Relaxed surfaces of Sr2La2O5 (Cmcm)

Miller indices refer to the conventional cell with roughly a = 3.6 Å, b = 11.6 Å, c = 15.1 Å. A slab's termination, or an adsorbate's site, needn't be the most stable one. Unless it was free, the lattice is the bulk crystal's, which may come from another functional.

A (130) slab with H2O added as an adsorbate (2 H, 12 La, 31 O and 12 Sr atoms), relaxed in r2SCAN with the first 16 atoms held:
57
Lattice="7.9847 0 0 0 14.9184 0 0 0 23.7147" pbc="T T F"
O 1.317 3.73 6.808
Sr 6.681 3.73 6.916
La 2.381 1.743 7.441
O 4.687 2.148 7.387
O 4.686 5.311 7.387
La 2.381 5.716 7.441
O 0.174 0.554 7.894
O 0.173 6.905 7.894
Sr 5.595 7.461 7.964
Sr 5.595 14.917 7.963
O 3.067 8.081 8.177
O 3.067 14.297 8.177
La 0.948 9.081 8.568
La 0.948 13.296 8.568
O 6.512 9.529 8.866
O 6.512 12.849 8.867
O 2.007 11.19 9.108
Sr 4.532 11.191 9.149
O 6.964 3.731 9.27
Sr 4.504 3.728 9.505
O 2.346 2.182 9.769
O 2.343 5.279 9.771
La 7.949 1.724 10.003
La 7.947 5.741 10.006
O 5.734 0.749 10.528
O 5.726 6.72 10.537
Sr 3.305 0 10.602
Sr 3.295 7.466 10.595
O 0.824 8.157 10.713
O 0.848 14.197 10.725
La 6.6 9.202 11.225
La 6.604 13.189 11.226
O 4.249 9.642 11.434
O 4.257 12.746 11.447
Sr 2.121 11.224 11.638
O 7.622 11.193 11.909
Sr 2.058 3.726 11.977
O 4.572 3.736 12.125
O 0.08 2.065 12.308
O 0.06 5.394 12.315
La 5.614 1.637 12.708
La 5.604 5.822 12.707
O 3.525 0.569 13.048
O 3.505 6.916 13.047
Sr 1.013 0.011 13.236
Sr 0.992 7.444 13.237
O 6.449 8.008 13.342
O 6.448 14.369 13.326
O 1.903 9.631 13.695
La 4.121 9.192 13.766
O 1.946 12.779 13.776
La 4.206 13.193 13.796
Sr 0.119 11.2 14.278
O 5.237 11.197 14.423
H 6.662 8.82 14.921
H 6.008 10.214 15.3
O 6.638 9.473 15.667

A (130) slab with H2O added as an adsorbate (2 H, 12 La, 31 O and 12 Sr atoms), relaxed in r2SCAN with the first 16 atoms held:
57
Lattice="7.9847 0 0 0 14.9184 0 0 0 23.7147" pbc="T T F"
O 1.317 3.73 6.808
Sr 6.681 3.73 6.916
La 2.381 1.743 7.441
O 4.687 2.148 7.387
O 4.686 5.311 7.387
La 2.381 5.716 7.441
O 0.174 0.554 7.894
O 0.173 6.905 7.894
Sr 5.595 7.461 7.964
Sr 5.595 14.917 7.963
O 3.067 8.081 8.177
O 3.067 14.297 8.177
La 0.948 9.081 8.568
La 0.948 13.296 8.568
O 6.512 9.529 8.866
O 6.512 12.849 8.867
O 2.006 11.187 9.108
Sr 4.518 11.202 9.153
O 6.961 3.732 9.276
Sr 4.481 3.724 9.541
O 2.337 2.167 9.762
O 2.342 5.293 9.766
La 7.95 1.718 10.003
La 7.965 5.735 9.981
O 5.738 0.732 10.539
O 5.746 6.718 10.542
Sr 3.305 7.458 10.609
Sr 3.302 14.914 10.603
O 0.843 8.172 10.722
O 0.84 14.209 10.72
La 6.597 9.197 11.21
La 6.604 13.19 11.215
O 4.254 12.729 11.436
O 4.25 9.63 11.457
Sr 2.124 11.185 11.657
O 7.636 11.186 11.873
Sr 1.961 3.714 12.089
O 4.63 3.718 12.15
O 0.064 2.051 12.325
O 0.052 5.418 12.314
La 5.623 1.601 12.732
La 5.708 5.84 12.713
O 3.534 0.522 13.05
O 3.5 6.924 13.08
Sr 1.022 14.91 13.244
Sr 1.004 7.489 13.252
O 6.456 8.025 13.33
O 6.46 14.328 13.337
H 3.821 4.15 13.653
H 3.252 5.603 13.849
La 4.211 9.238 13.802
O 1.923 9.637 13.774
O 1.921 12.749 13.766
La 4.206 13.157 13.785
O 3.185 4.64 14.235
Sr 0.007 11.207 14.212
O 5.345 11.185 14.354

A (130) slab with H2O added as an adsorbate (2 H, 12 La, 31 O and 12 Sr atoms), relaxed in r2SCAN with the first 16 atoms held:
57
Lattice="7.9847 0 0 0 14.9184 0 0 0 23.7147" pbc="T T F"
O 1.317 3.73 6.808
Sr 6.681 3.73 6.916
La 2.381 1.743 7.441
O 4.687 2.148 7.387
O 4.686 5.311 7.387
La 2.381 5.716 7.441
O 0.174 0.554 7.894
O 0.173 6.905 7.894
Sr 5.595 7.461 7.964
Sr 5.595 14.917 7.963
O 3.067 8.081 8.177
O 3.067 14.297 8.177
La 0.948 9.081 8.568
La 0.948 13.296 8.568
O 6.512 9.529 8.866
O 6.512 12.849 8.867
O 2.002 11.174 9.116
O 6.998 3.768 9.244
Sr 4.54 11.203 9.172
Sr 4.543 3.738 9.432
O 2.352 2.184 9.748
O 2.303 5.291 9.763
La 7.907 1.714 10.005
La 7.907 5.763 9.985
O 5.77 0.739 10.494
O 5.763 6.735 10.52
Sr 3.34 0.045 10.606
Sr 3.313 7.446 10.605
O 0.81 8.085 10.741
O 0.841 14.238 10.722
La 6.585 9.16 11.226
La 6.594 13.253 11.226
O 4.233 9.644 11.449
O 4.242 12.78 11.463
Sr 2.115 11.25 11.658
Sr 2.221 3.608 11.835
O 4.603 3.766 11.891
O 7.615 11.198 11.863
O 0.107 2.207 12.293
O 0.148 5.184 12.477
H 7.869 4.27 12.707
La 5.616 1.806 12.849
La 5.438 5.759 12.886
O 3.497 0.679 13.03
O 3.438 6.901 13.075
Sr 1.003 0.083 13.232
Sr 0.992 7.483 13.275
O 6.411 7.98 13.332
O 6.437 14.427 13.338
La 4.186 9.271 13.779
O 1.88 9.634 13.77
O 1.907 12.818 13.751
La 4.201 13.251 13.781
Sr 7.971 11.253 14.197
O 5.295 11.237 14.324
O 5.91 3.814 14.395
H 6.516 3.82 15.14

A (130) slab (12 La, 30 O and 12 Sr atoms), relaxed in r2SCAN with the first 16 atoms held:
54
Lattice="7.9847 0 0 0 14.9184 0 0 0 23.7147" pbc="T T F"
O 1.317 3.73 6.808
Sr 6.681 3.73 6.916
La 2.381 1.743 7.441
O 4.687 2.148 7.387
O 4.686 5.311 7.387
La 2.381 5.716 7.441
O 0.174 0.554 7.894
O 0.173 6.905 7.894
Sr 5.595 7.461 7.964
Sr 5.595 14.917 7.963
O 3.067 8.081 8.177
O 3.067 14.297 8.177
La 0.948 9.081 8.568
La 0.948 13.296 8.568
O 6.512 9.529 8.866
O 6.512 12.849 8.867
O 2.007 11.189 9.111
Sr 4.523 11.188 9.155
O 6.966 3.729 9.27
Sr 4.506 3.729 9.51
O 2.347 2.181 9.774
O 2.348 5.278 9.772
La 7.952 1.723 10.009
La 7.952 5.736 10.009
O 5.733 0.743 10.53
O 5.734 6.718 10.53
Sr 3.302 7.462 10.602
Sr 3.302 14.916 10.603
O 0.84 8.167 10.721
O 0.84 14.21 10.721
La 6.6 9.188 11.214
La 6.599 13.19 11.214
O 4.249 9.64 11.439
O 4.247 12.74 11.442
Sr 2.126 11.191 11.653
O 7.635 11.19 11.87
Sr 2.066 3.728 11.983
O 4.577 3.731 12.138
O 0.074 2.061 12.317
O 0.075 5.4 12.317
La 5.613 1.626 12.713
La 5.613 5.835 12.714
O 3.527 0.551 13.053
O 3.529 6.912 13.054
Sr 1.014 7.467 13.229
Sr 1.012 14.912 13.229
O 6.449 8.031 13.328
O 6.447 14.349 13.328
La 4.205 9.221 13.783
O 1.918 9.628 13.771
O 1.917 12.751 13.772
La 4.204 13.16 13.784
Sr 0.003 11.189 14.21
O 5.336 11.19 14.349
